Relaxed structures: Fm-3m Ag(110) on Pbcn V2C(110)

3 cells of Ag(110) on 1 of V2C(110), with [1-1-2] along [001]; the film is strained by +3.1% and −0.1% in the plane and −0.8% along its normal. The learned potential PET-MAD placed the film on the substrate, for up to three pairs of terminations. DFT then relaxed up to 6 Å on each side of the interface, with the rest of the substrate held and the rest of the film rigid, and the same atoms of each slab alone.

The interface (24 Ag, 16 C and 32 V atoms), relaxed in r2SCAN+rVV10:
72
Lattice="4.997 0 0 0 7.2938 0 0 0 38.4" pbc="T T F"
C 3.866 1.884 7.074
C 3.63 5.527 7.073
V 4.492 0.021 7.194
V 3.002 3.667 7.192
C 1.235 0.598 7.856
C 1.265 4.245 7.857
V 0.46 2.433 8.025
V 2.04 6.079 8.026
V 2.886 1.327 8.731
V 4.612 4.973 8.731
V 0.358 0.169 9.7
V 2.143 3.816 9.7
V 4.634 2.741 10.508
V 2.863 6.388 10.507
C 3.733 0.919 10.556
C 3.764 4.566 10.557
V 2.118 1.576 11.494
C 1.256 3.413 11.456
V 0.382 5.222 11.492
C 1.243 7.06 11.457
V 4.618 0.532 12.327
V 2.877 4.179 12.327
V 0.379 2.932 13.213
V 2.12 6.579 13.213
V 2.877 1.877 14.041
V 4.618 5.524 14.041
C 3.748 0.041 14.098
C 3.748 3.687 14.098
V 0.38 0.719 15.031
C 1.247 2.556 14.983
V 2.117 4.366 15.03
C 1.251 6.204 14.981
V 4.613 3.314 15.868
V 2.882 6.964 15.868
V 2.098 2.06 16.758
V 0.415 5.711 16.759
V 4.624 1.039 17.611
C 3.735 2.839 17.623
V 2.885 4.678 17.602
C 3.762 6.501 17.608
C 1.279 1.725 18.549
V 0.384 3.535 18.578
C 1.238 5.359 18.571
V 2.116 7.164 18.6
V 4.578 6.122 19.346
V 2.902 2.481 19.38
V 0.3 1.151 20.133
V 2.38 4.797 20.098
Ag 2.928 0.344 21.206
Ag 4.699 3.626 21.245
Ag 0.667 6.146 21.772
Ag 2.186 2.867 22.275
Ag 0.04 1.177 22.931
Ag 3.208 5.474 22.897
Ag 2.537 0.714 24.207
Ag 4.21 3.31 24.3
Ag 0.829 5.633 24.393
Ag 1.72 3.164 25.622
Ag 0.032 0.802 25.714
Ag 3.35 5.657 25.741
Ag 2.535 0.778 27.138
Ag 4.201 3.209 27.138
Ag 0.869 5.641 27.138
Ag 0.038 0.782 28.542
Ag 1.704 3.214 28.542
Ag 3.369 5.645 28.542
Ag 2.535 0.78 30.036
Ag 4.201 3.212 30.036
Ag 0.87 5.643 30.036
Ag 0.035 0.781 31.325
Ag 1.701 3.212 31.325
Ag 3.367 5.644 31.325

The slab of Pbcn V2C(110) alone (16 C and 32 V atoms), relaxed in r2SCAN+rVV10:
48
Lattice="4.997 0 0 0 7.2938 0 0 0 26.88" pbc="T T F"
C 3.866 1.884 6.974
C 3.63 5.527 6.973
V 4.492 0.021 7.094
V 3.002 3.667 7.093
C 1.235 0.598 7.756
C 1.265 4.245 7.757
V 0.46 2.433 7.926
V 2.04 6.079 7.926
V 2.886 1.327 8.631
V 4.612 4.973 8.631
V 0.358 0.169 9.6
V 2.143 3.816 9.6
V 4.634 2.741 10.409
V 2.863 6.388 10.408
C 3.733 0.919 10.457
C 3.764 4.566 10.457
V 2.118 1.576 11.394
C 1.256 3.413 11.356
V 0.382 5.222 11.392
C 1.243 7.06 11.357
V 4.618 0.532 12.227
V 2.877 4.179 12.227
V 0.379 2.932 13.113
V 2.12 6.579 13.113
V 2.877 1.877 13.941
V 4.618 5.524 13.941
C 3.748 0.041 13.998
C 3.748 3.687 13.998
V 0.381 0.722 14.92
C 1.251 2.558 14.882
V 2.117 4.369 14.92
C 1.247 6.205 14.882
V 4.617 3.318 15.767
V 2.877 6.965 15.767
V 2.068 2.051 16.661
V 0.429 5.698 16.661
V 4.639 1.045 17.534
C 3.736 2.862 17.487
V 2.856 4.692 17.533
C 3.758 6.509 17.487
C 1.281 1.736 18.518
C 1.217 5.383 18.517
V 0.361 3.532 18.564
V 2.137 7.179 18.564
V 2.94 2.51 19.209
V 4.555 6.156 19.209
V 0.025 1.128 19.917
V 2.47 4.777 19.918

The strained slab of Fm-3m Ag(110) alone (24 Ag atoms), relaxed in r2SCAN+rVV10:
24
Lattice="4.997 0 0 0 7.2938 0 0 0 23.04" pbc="T T F"
Ag 2.57 0.798 6.614
Ag 4.239 3.224 6.615
Ag 0.901 5.659 6.613
Ag 0.073 0.791 7.904
Ag 1.74 3.226 7.902
Ag 3.401 5.656 7.9
Ag 2.572 0.788 9.404
Ag 4.237 3.219 9.404
Ag 0.904 5.649 9.402
Ag 0.074 0.787 10.801
Ag 1.738 3.219 10.8
Ag 3.404 5.65 10.8
Ag 2.572 0.79 12.24
Ag 4.238 3.221 12.24
Ag 0.906 5.653 12.24
Ag 0.075 0.794 13.643
Ag 1.741 3.226 13.643
Ag 3.406 5.657 13.643
Ag 2.573 0.792 15.138
Ag 4.238 3.224 15.138
Ag 0.907 5.655 15.138
Ag 0.073 0.793 16.427
Ag 1.738 3.225 16.427
Ag 3.404 5.656 16.427

The interface (24 Ag, 16 C and 32 V atoms), relaxed in r2SCAN+rVV10:
72
Lattice="4.997 0 0 0 7.2938 0 0 0 38.4" pbc="T T F"
V 2.119 1.084 7.045
V 0.383 4.744 7.045
C 3.785 1.781 7.593
C 3.711 5.429 7.595
V 2.959 3.584 7.876
V 4.543 7.229 7.88
V 0.412 2.427 8.585
V 2.09 6.074 8.588
C 1.257 0.61 8.688
C 1.245 4.255 8.685
V 2.92 1.356 9.535
V 4.579 5.002 9.535
V 0.382 0.175 10.422
V 2.118 3.822 10.421
C 3.748 0.918 11.306
V 4.625 2.754 11.255
C 3.748 4.566 11.306
V 2.871 6.401 11.255
V 2.12 1.587 12.24
C 1.249 3.424 12.183
V 0.379 5.233 12.24
C 1.249 7.07 12.183
V 4.618 0.532 13.068
V 2.877 4.179 13.068
V 0.379 2.932 13.954
V 2.12 6.579 13.954
C 3.748 0.041 14.839
V 2.877 1.877 14.782
C 3.748 3.687 14.839
V 4.618 5.524 14.782
C 1.254 2.544 15.722
C 1.265 6.207 15.716
V 0.382 0.717 15.77
V 2.11 4.36 15.806
V 4.611 3.285 16.589
V 2.889 6.97 16.634
V 2.106 2.061 17.49
V 0.395 5.797 17.467
C 3.758 2.845 18.34
V 2.924 4.71 18.354
C 3.778 6.532 18.398
V 4.648 1.061 18.485
V 0.498 3.561 19.021
C 1.313 5.375 19.303
V 2.119 7.196 19.301
C 1.272 1.738 19.428
V 4.623 5.839 20.033
V 2.882 2.549 20.053
Ag 2.166 5.041 21.374
Ag 3.65 0.415 21.568
Ag 0.357 2.709 21.576
Ag 1.188 0.199 22.782
Ag 4.554 5.146 22.821
Ag 2.862 2.734 22.933
Ag 3.715 0.26 24.321
Ag 0.387 2.653 24.338
Ag 2.024 5.125 24.264
Ag 1.22 0.236 25.711
Ag 2.876 2.687 25.744
Ag 4.531 5.1 25.703
Ag 3.708 0.246 27.153
Ag 0.376 2.677 27.153
Ag 2.042 5.108 27.153
Ag 1.211 0.25 28.557
Ag 2.876 2.681 28.557
Ag 4.542 5.112 28.557
Ag 3.708 0.248 30.052
Ag 0.377 2.679 30.052
Ag 2.042 5.111 30.052
Ag 1.208 0.249 31.341
Ag 2.874 2.68 31.341
Ag 4.54 5.111 31.341

The slab of Pbcn V2C(110) alone (16 C and 32 V atoms), relaxed in r2SCAN+rVV10:
48
Lattice="4.997 0 0 0 7.2938 0 0 0 26.88" pbc="T T F"
V 2.119 1.084 6.973
V 0.383 4.744 6.972
C 3.785 1.781 7.521
C 3.711 5.429 7.523
V 2.959 3.584 7.804
V 4.543 7.229 7.808
V 0.412 2.427 8.513
V 2.09 6.074 8.516
C 1.257 0.61 8.616
C 1.245 4.255 8.613
V 2.92 1.356 9.463
V 4.579 5.002 9.463
V 2.118 3.822 10.349
V 0.382 0.175 10.35
C 3.748 0.918 11.233
V 4.625 2.754 11.182
C 3.748 4.566 11.233
V 2.871 6.401 11.183
C 1.249 3.424 12.111
C 1.249 7.07 12.111
V 2.12 1.587 12.168
V 0.379 5.233 12.168
V 4.618 0.532 12.996
V 2.877 4.179 12.996
V 0.379 2.932 13.882
V 2.12 6.579 13.882
V 2.877 1.877 14.71
V 4.618 5.524 14.71
C 3.748 0.041 14.767
C 3.748 3.687 14.767
C 1.251 2.547 15.647
C 1.247 6.194 15.647
V 0.382 0.714 15.72
V 2.116 4.361 15.72
V 4.615 3.298 16.531
V 2.88 6.945 16.531
V 2.087 2.134 17.431
V 0.411 5.781 17.431
V 4.619 1.086 18.342
C 3.751 2.908 18.261
V 2.876 4.733 18.342
C 3.743 6.554 18.262
V 0.458 3.587 19.058
V 2.039 7.234 19.057
C 1.199 1.755 19.407
C 1.299 5.402 19.407
V 2.865 2.485 19.908
V 4.63 6.13 19.908

The interface (24 Ag, 16 C and 32 V atoms), relaxed in r2SCAN+rVV10:
72
Lattice="4.997 0 0 0 7.2938 0 0 0 38.4" pbc="T T F"
V 0.065 2.367 6.997
V 2.433 6.012 6.996
V 2.068 0.983 7.707
V 0.432 4.63 7.706
C 3.742 1.765 8.361
V 2.838 3.602 8.372
C 3.756 5.414 8.359
V 4.665 7.248 8.371
C 1.259 0.63 9.438
V 0.37 2.442 9.396
C 1.244 4.274 9.437
V 2.13 6.09 9.397
V 2.92 1.405 10.233
V 4.579 5.049 10.231
V 0.363 0.157 11.148
V 2.137 3.804 11.148
C 3.743 0.923 12.016
V 4.62 2.755 11.992
C 3.753 4.571 12.016
V 2.876 6.402 11.991
C 1.249 3.424 12.9
C 1.249 7.07 12.9
V 2.12 1.587 12.957
V 0.379 5.233 12.957
V 4.618 0.532 13.784
V 2.877 4.179 13.784
V 0.379 2.932 14.671
V 2.12 6.579 14.671
V 2.883 1.885 15.503
V 4.61 5.531 15.501
C 3.745 0.047 15.554
C 3.752 3.693 15.556
C 1.254 2.553 16.446
V 0.368 0.719 16.505
V 2.126 4.37 16.495
C 1.234 6.197 16.454
V 4.644 3.335 17.317
V 2.853 6.96 17.311
V 2.141 2.1 18.241
V 0.386 5.729 18.284
V 4.547 1 18.979
V 2.936 4.641 19.004
C 3.744 2.8 19.147
C 3.751 6.449 19.136
V 2.047 7.073 19.827
C 1.174 1.59 19.868
V 0.431 3.442 19.883
C 1.36 5.204 20.011
Ag 4.414 5.797 21.308
Ag 2.874 3.071 21.409
Ag 0.696 0.995 21.856
Ag 1.894 5.668 22.651
Ag 0.167 3.449 22.915
Ag 3.275 0.776 22.988
Ag 2.629 3.303 24.274
Ag 4.315 5.77 24.257
Ag 0.872 0.897 24.482
Ag 1.804 5.721 25.672
Ag 3.411 0.901 25.814
Ag 0.109 3.36 25.76
Ag 0.944 0.896 27.194
Ag 2.61 3.327 27.194
Ag 4.275 5.758 27.194
Ag 3.444 0.9 28.598
Ag 0.113 3.331 28.598
Ag 1.778 5.763 28.598
Ag 0.945 0.898 30.092
Ag 2.61 3.329 30.092
Ag 4.276 5.761 30.092
Ag 3.441 0.899 31.382
Ag 0.11 3.33 31.382
Ag 1.776 5.761 31.382

The slab of Pbcn V2C(110) alone (16 C and 32 V atoms), relaxed in r2SCAN+rVV10:
48
Lattice="4.997 0 0 0 7.2938 0 0 0 26.88" pbc="T T F"
V 0.065 2.367 6.976
V 2.433 6.012 6.974
V 2.068 0.983 7.685
V 0.432 4.63 7.685
C 3.742 1.765 8.339
C 3.756 5.414 8.338
V 2.838 3.602 8.35
V 4.665 7.248 8.35
C 1.259 0.63 9.417
V 0.37 2.442 9.375
C 1.244 4.274 9.415
V 2.13 6.09 9.376
V 2.92 1.405 10.211
V 4.579 5.049 10.21
V 0.363 0.157 11.127
V 2.137 3.804 11.127
C 3.743 0.923 11.995
V 4.62 2.755 11.97
C 3.753 4.571 11.995
V 2.876 6.402 11.97
V 2.12 1.587 12.935
C 1.249 3.424 12.878
V 0.379 5.233 12.935
C 1.249 7.07 12.878
V 4.618 0.532 13.763
V 2.877 4.179 13.763
V 0.379 2.932 14.649
V 2.12 6.579 14.649
C 3.745 0.046 15.536
V 2.885 1.885 15.485
C 3.75 3.693 15.536
V 4.611 5.532 15.485
C 1.269 2.55 16.428
C 1.229 6.197 16.428
V 0.364 0.725 16.482
V 2.134 4.372 16.482
V 4.654 3.313 17.289
V 2.841 6.96 17.289
V 2.103 2.137 18.303
V 0.395 5.784 18.303
V 4.523 1.048 18.96
V 2.972 4.695 18.96
C 3.743 2.861 19.125
C 3.752 6.508 19.126
V 0.523 3.459 19.736
V 1.975 7.106 19.736
C 1.098 1.55 19.913
C 1.399 5.196 19.913
